Relaxed structures: P-6m2 WN(0001) on P63/mmc Pr(0001)

7 cells of WN(0001) on 4 of Pr(0001), with [1-540] along [11-20]; the film is strained by −1.0% and −1.0% in the plane and +0.9% along its normal. The learned potential PET-MAD placed the film on the substrate, for up to three pairs of terminations. DFT then relaxed up to 6 Å on each side of the interface, with the rest of the substrate held and the rest of the film rigid, and the same atoms of each slab alone.

The interface (28 N, 16 Pr and 28 W atoms), relaxed in r2SCAN+rVV10:
72
Lattice="7.4543 0 0 -3.7272 6.4556 0 0 0 33.6" pbc="T T F"
Pr 0.005 2.146 6.591
Pr 3.732 2.146 6.591
Pr -1.859 5.374 6.591
Pr 1.869 5.374 6.591
Pr -1.854 3.219 9.377
Pr 1.873 3.219 9.377
Pr -3.718 6.447 9.377
Pr 0.01 6.447 9.377
Pr -0.007 2.105 12.392
Pr 3.852 2.139 12.412
Pr -1.713 5.466 12.448
Pr 2.002 5.229 12.468
Pr 5.581 0.703 15.414
Pr 1.735 1.267 15.423
Pr -0.054 4.178 15.472
Pr 3.965 4.319 15.54
N 0.38 2.477 17.395
N -1.764 4.318 17.414
N 0.913 5.28 17.429
N 3.555 6.176 17.364
N 2.53 0.615 17.498
N 5.139 1.594 17.5
N 3.002 3.365 17.466
W 4.1 0.329 18.712
W -0.691 1.254 18.672
W 1.959 2.169 18.704
W 4.623 3.1 18.703
W -0.163 4.018 18.685
W 2.495 4.944 18.674
W -2.3 5.859 18.672
N 2.492 0.627 20.134
N 5.168 1.562 20.134
N 0.362 2.479 20.103
N 3.024 3.405 20.128
N -1.759 4.331 20.11
N 0.906 5.239 20.114
N 3.561 6.167 20.099
W 4.098 0.326 21.58
W -0.689 1.248 21.568
W 1.96 2.176 21.579
W 4.635 3.104 21.576
W -0.163 4.017 21.575
W 2.504 4.946 21.568
W -2.3 5.863 21.567
N 2.501 0.637 23.015
N 5.163 1.559 23.015
N 0.371 2.481 23.015
N 3.033 3.404 23.015
N -1.759 4.326 23.015
N 0.903 5.248 23.015
N 3.565 6.17 23.015
W 4.1 0.335 24.471
W -0.692 1.257 24.471
W 1.97 2.179 24.471
W 4.632 3.101 24.471
W -0.16 4.024 24.471
W 2.502 4.946 24.471
W -2.29 5.868 24.471
N 2.501 0.641 25.862
N 5.164 1.563 25.862
N 0.372 2.485 25.862
N 3.034 3.408 25.862
N -1.758 4.33 25.862
N 0.904 5.252 25.862
N 3.566 6.174 25.862
W 4.097 0.334 27.294
W -0.695 1.256 27.294
W 1.967 2.178 27.294
W 4.629 3.1 27.294
W -0.163 4.023 27.294
W 2.5 4.945 27.294
W -2.292 5.867 27.294

The strained slab of P-6m2 WN(0001) alone (28 N and 28 W atoms), relaxed in r2SCAN+rVV10:
56
Lattice="7.4543 0 0 -3.7272 6.4556 0 0 0 23.04" pbc="T T F"
N 2.077 0.27 6.626
N 4.74 1.192 6.626
N -0.052 2.114 6.626
N 2.61 3.037 6.626
N -2.182 3.959 6.626
N 0.48 4.881 6.626
N 3.142 5.803 6.626
W 6.336 0.884 7.764
W 1.544 1.806 7.764
W 4.207 2.728 7.764
W -0.586 3.65 7.764
W 2.077 4.573 7.764
W -2.715 5.495 7.764
W -0.053 6.417 7.764
N 2.075 0.269 9.288
N 4.737 1.191 9.288
N -0.055 2.113 9.288
N 2.607 3.036 9.288
N -2.185 3.958 9.288
N 0.477 4.88 9.288
N 3.14 5.802 9.288
W 6.334 0.885 10.682
W 1.542 1.807 10.682
W 4.205 2.729 10.682
W -0.588 3.652 10.682
W 2.075 4.574 10.682
W -2.717 5.496 10.682
W -0.055 6.418 10.682
N 2.079 0.266 12.127
N 4.742 1.188 12.127
N -0.05 2.111 12.127
N 2.612 3.033 12.127
N -2.18 3.955 12.127
N 0.482 4.877 12.127
N 3.144 5.8 12.127
W 6.341 0.886 13.583
W 1.549 1.809 13.583
W 4.211 2.731 13.583
W -0.581 3.653 13.583
W 2.081 4.575 13.583
W -2.711 5.497 13.583
W -0.049 6.42 13.583
N 2.08 0.27 14.974
N 4.742 1.192 14.974
N -0.05 2.115 14.974
N 2.613 3.037 14.974
N -2.179 3.959 14.974
N 0.483 4.881 14.974
N 3.145 5.803 14.974
W 6.338 0.885 16.406
W 1.546 1.807 16.406
W 4.208 2.73 16.406
W -0.584 3.652 16.406
W 2.078 4.574 16.406
W -2.714 5.496 16.406
W -0.051 6.419 16.406

The interface (28 N, 16 Pr and 28 W atoms), relaxed in r2SCAN+rVV10:
72
Lattice="7.4543 0 0 -3.7272 6.4556 0 0 0 34.56" pbc="T T F"
Pr 0.005 2.146 6.677
Pr 3.732 2.146 6.677
Pr -1.859 5.374 6.677
Pr 1.869 5.374 6.677
Pr -1.854 3.219 9.463
Pr 1.873 3.219 9.463
Pr -3.718 6.447 9.463
Pr 0.01 6.447 9.463
Pr 3.776 4.225 12.43
Pr 0.067 4.378 12.448
Pr 1.833 1.082 12.463
Pr 5.654 1.065 12.467
Pr 3.837 0.145 15.521
Pr -1.558 3.141 15.497
Pr 2.031 3.221 15.506
Pr 3.705 6.318 15.51
W 5.856 1.097 18.234
W 1.044 1.973 18.181
W 3.773 2.933 18.168
W 1.591 4.825 18.179
W 3.163 0.206 18.333
W -1.003 3.885 18.294
W -3.176 5.66 18.296
N 4.265 1.428 19.713
N -0.507 2.321 19.703
N 2.14 3.247 19.656
N 4.797 4.144 19.741
N 2.657 5.997 19.695
N 1.578 0.497 19.753
N 0.036 5.097 19.754
W 3.206 0.178 21.139
W 5.87 1.095 21.108
W 1.082 2.042 21.117
W 3.717 2.941 21.117
W -1.052 3.858 21.13
W 1.622 4.768 21.118
W -3.192 5.705 21.132
N 1.61 0.482 22.57
N 4.275 1.399 22.563
N -0.526 2.323 22.562
N 2.14 3.248 22.581
N 4.8 4.172 22.57
N 0.011 5.089 22.572
N 2.671 6.019 22.56
W 3.204 0.173 24.018
W 5.867 1.096 24.018
W 1.075 2.018 24.018
W 3.737 2.94 24.018
W -1.055 3.862 24.018
W 1.607 4.785 24.018
W -3.185 5.707 24.018
N 1.607 0.481 25.4
N 4.269 1.404 25.4
N -0.523 2.326 25.4
N 2.14 3.248 25.4
N 4.802 4.17 25.4
N 0.01 5.093 25.4
N 2.672 6.015 25.4
W 3.205 0.175 26.932
W 5.867 1.097 26.932
W 1.075 2.02 26.932
W 3.737 2.942 26.932
W -1.055 3.864 26.932
W 1.608 4.786 26.932
W -3.184 5.709 26.932
N 1.605 0.484 28.073
N 4.267 1.406 28.073
N -0.525 2.328 28.073
N 2.137 3.25 28.073
N 4.8 4.173 28.073
N 0.007 5.095 28.073
N 2.67 6.017 28.073

The strained slab of P-6m2 WN(0001) alone (28 N and 28 W atoms), relaxed in r2SCAN+rVV10:
56
Lattice="7.4543 0 0 -3.7272 6.4556 0 0 0 23.04" pbc="T T F"
W 0.956 0.355 6.588
W 3.619 1.278 6.589
W -1.174 2.2 6.588
W 1.488 3.122 6.589
W 4.151 4.044 6.589
W -0.642 4.967 6.588
W 2.021 5.889 6.588
N 6.815 0.663 8.026
N 2.022 1.585 8.026
N 4.685 2.508 8.026
N -0.107 3.43 8.026
N 2.555 4.352 8.026
N -2.237 5.274 8.026
N 0.425 6.196 8.026
W 0.952 0.359 9.449
W 3.615 1.282 9.449
W -1.177 2.204 9.449
W 1.485 3.126 9.449
W 4.147 4.048 9.449
W -0.645 4.971 9.449
W 2.017 5.893 9.449
N 6.809 0.663 10.905
N 2.016 1.585 10.905
N 4.679 2.507 10.905
N -0.113 3.429 10.905
N 2.549 4.351 10.905
N -2.243 5.274 10.905
N 0.419 6.196 10.905
W 0.947 0.359 12.351
W 3.609 1.281 12.351
W -1.183 2.203 12.351
W 1.48 3.125 12.351
W 4.142 4.048 12.351
W -0.65 4.97 12.351
W 2.012 5.892 12.351
N 6.804 0.667 13.733
N 2.012 1.589 13.733
N 4.674 2.511 13.733
N -0.118 3.433 13.733
N 2.545 4.356 13.733
N -2.248 5.278 13.733
N 0.415 6.2 13.733
W 0.948 0.36 15.265
W 3.61 1.283 15.265
W -1.182 2.205 15.265
W 1.48 3.127 15.265
W 4.142 4.049 15.265
W -0.65 4.972 15.265
W 2.013 5.894 15.265
N 6.802 0.669 16.407
N 2.01 1.591 16.407
N 4.672 2.513 16.407
N -0.12 3.436 16.407
N 2.542 4.358 16.407
N -2.25 5.28 16.407
N 0.412 6.202 16.407
